Relaxed structures: InAs/AlSb on InAs0.6875P0.3125(001)

Each layer is strained to the substrate's lattice, and an alloy is one quasirandom cell.

A superlattice of the two layers (Al6As6In6Sb6), relaxed in r2SCAN:
24
Lattice="4.2589 0 0 0 4.2589 0 0 0 37.3644" pbc="T T T"
In 0 0 0.762
As 2.129 0 2.304
In 2.129 2.129 3.848
As 0 2.129 5.389
In 0 0 6.93
As 2.129 0 8.471
In 2.129 2.129 10.012
As 0 2.129 11.553
In 0 0 13.094
As 2.129 0 14.636
In 2.129 2.129 16.176
As 0 2.129 17.738
Al 0 0 19.054
Sb 2.129 0 20.624
Al 2.129 2.129 22.195
Sb 0 2.129 23.77
Al 0 0 25.345
Sb 2.129 0 26.92
Al 2.129 2.129 28.494
Sb 0 2.129 30.069
Al 0 0 31.643
Sb 2.129 0 33.218
Al 2.129 2.129 34.794
Sb 0 2.129 36.348
